Relaxed point defects in KAlAs2S5 (P1)

Each is one defect in a periodic cell, named by the atoms that it adds and removes. Nearby atoms may have rearranged, and its site needn't be the most stable one. Unless it was free, the lattice is the bulk crystal's, which may come from another functional.

Ge in place of one As atom (Al6As11GeK6S30, charge -1), loosely relaxed in r2SCAN:
54
Lattice="4.933 8.1218 -5.8744 2.0934 -2.3901 -11.7292 -12.6896 -0.0378 -0.3419" pbc="T T T"
S -1.028 4.233 -15.299
S 5.354 4.295 -15.076
Al -3.633 1.26 -13.981
S -4.096 5.549 -13.984
S 2.278 5.595 -14.029
Al 2.735 1.278 -13.788
S -5.669 0.571 -13.224
S 0.686 0.599 -13.058
S -2.904 2.604 -12.303
K -6.124 3.81 -12.2
K 0.159 3.891 -12.156
S 3.43 2.61 -12.1
As -8.54 0.89 -11.053
As -2.203 0.99 -10.881
S -5.849 6.565 -10.15
S -4.202 0.42 -9.984
S 0.499 6.621 -9.929
S 2.142 0.348 -9.806
S -7.561 2.254 -9.488
S -1.155 2.362 -9.369
Ge -7.13 -1.792 -9.227
As -2.289 4.338 -9.167
As -0.71 -1.83 -9.015
As 4.036 4.293 -8.99
S -4.24 3.632 -8.324
Al -10.212 -0.719 -8.176
Al -5.465 5.516 -8.212
S 2.083 3.665 -8.068
Al -3.885 -0.637 -8.027
Al 0.877 5.564 -7.999
S -7.514 4.844 -7.471
S -5.889 -1.263 -7.303
S -1.176 4.903 -7.272
S 0.372 -1.231 -7.132
S -9.494 0.701 -6.533
S -4.759 6.858 -6.542
S -3.063 0.709 -6.371
S 1.6 6.913 -6.319
K -6.272 1.868 -6.236
K 0.039 1.942 -6.073
As -8.768 -0.947 -5.177
As -4.061 5.263 -5.066
As -2.421 -0.919 -4.944
As 2.287 5.303 -4.884
S -6.112 4.671 -4.191
S 0.272 4.719 -4.002
S -7.784 0.407 -3.576
S -1.426 0.429 -3.383
As -8.883 2.394 -3.38
As -2.546 2.421 -3.198
S -10.848 1.729 -2.505
S -4.496 1.757 -2.303
K -6.586 0.001 -0.253
K -0.124 -0.014 -0.115

Ge in place of one As atom (Al6As11GeK6S30, charge +1), loosely relaxed in r2SCAN:
54
Lattice="4.933 8.1218 -5.8744 2.0934 -2.3901 -11.7292 -12.6896 -0.0378 -0.3419" pbc="T T T"
S -0.964 4.383 -15.242
S 5.319 4.157 -15.105
As 4.284 6.218 -14.925
S -4.035 5.581 -14.163
S 2.252 5.621 -14.221
Al -3.603 1.231 -14.04
Al 2.606 1.313 -13.692
S -5.631 0.572 -13.251
S 0.604 0.475 -13.034
S -2.862 2.553 -12.359
K -6.076 3.695 -12.316
K -0.003 3.978 -12.188
S 3.056 2.957 -12.125
As -2.228 0.913 -10.941
As 2.493 7.1 -10.881
Ge 3.118 2.093 -10.117
S -4.251 0.506 -10.021
S -5.848 6.536 -10.019
S 0.445 6.548 -10.023
S 2.085 0.218 -9.832
S -7.496 2.335 -9.667
S -1.161 2.236 -9.393
As -8.213 4.502 -9.265
As -7.072 -1.772 -9.238
As -2.276 4.212 -9.153
S 2.361 3.61 -8.411
S -4.196 3.595 -8.17
Al 0.869 5.44 -8.156
Al -10.242 -0.715 -8.116
Al -3.857 -0.594 -8.123
Al -5.322 5.535 -8.081
S -5.927 -1.174 -7.375
S -1.067 4.716 -7.301
S -7.358 4.81 -7.268
S 0.411 -1.428 -7.101
S -9.532 0.689 -6.496
S 1.771 6.642 -6.472
S -4.556 6.918 -6.49
S -3.059 0.646 -6.393
K 0.01 1.838 -5.972
K -6.164 1.86 -6.021
K 4.878 8.036 -6.016
As -8.792 -0.945 -5.095
As -3.98 5.321 -5.002
As 2.221 5.122 -4.837
S -6.036 4.793 -4.187
S 0.173 4.71 -3.957
S -7.858 0.388 -3.517
S -1.466 0.276 -3.397
As -8.928 2.413 -3.34
As -2.505 2.322 -3.25
S -4.534 1.704 -2.512
S -10.846 1.855 -2.317
K -6.3 -0.037 -0.256

Ge in place of one As atom (Al6As11GeK6S30, atomic moments summing to 0.6 μB), loosely relaxed in r2SCAN:
54
Lattice="4.933 8.1218 -5.8744 2.0934 -2.3901 -11.7292 -12.6896 -0.0378 -0.3419" pbc="T T T"
S -0.992 4.267 -15.252
S 5.353 4.265 -15.096
As -2.118 6.252 -15.071
As 4.245 6.256 -14.876
S -4.052 5.549 -14.177
Al -3.611 1.245 -13.976
S 2.277 5.577 -14.037
Al 2.736 1.279 -13.842
S -5.66 0.569 -13.238
S 0.699 0.596 -13.091
S -2.873 2.596 -12.306
S 3.472 2.666 -12.216
K -6.067 3.766 -12.154
K 0.285 3.823 -12.004
Ge -8.71 1.121 -10.978
As -2.206 0.974 -10.877
S -5.863 6.6 -10.099
S -4.229 0.422 -9.995
S 0.473 6.619 -9.946
S 2.056 0.334 -9.811
S -7.513 2.321 -9.462
S -1.209 2.338 -9.332
As -2.313 4.335 -9.139
As 4.061 4.356 -8.951
Al -10.224 -0.702 -8.19
S -4.258 3.664 -8.242
Al -5.474 5.554 -8.161
Al -3.855 -0.645 -8.065
S 2.094 3.68 -8.103
Al 0.867 5.566 -8.013
S -7.522 4.896 -7.41
S -5.907 -1.299 -7.33
S -1.176 4.894 -7.266
S 0.428 -1.344 -7.101
S -9.469 0.668 -6.548
S -4.737 6.905 -6.492
S -3.114 0.694 -6.386
K -6.311 1.904 -6.259
S 1.606 6.919 -6.345
K 0.045 1.918 -6.076
As -8.784 -0.953 -5.122
As -4.065 5.281 -5.067
As -2.446 -0.939 -4.97
As 2.278 5.294 -4.922
S -6.079 4.692 -4.183
S 0.255 4.709 -4.056
S -7.773 0.403 -3.582
S -1.441 0.413 -3.419
As -8.875 2.402 -3.393
As -2.542 2.411 -3.227
S -10.829 1.736 -2.521
S -4.486 1.745 -2.326
K -6.509 -0.007 -0.309
K -0.165 0.013 -0.154
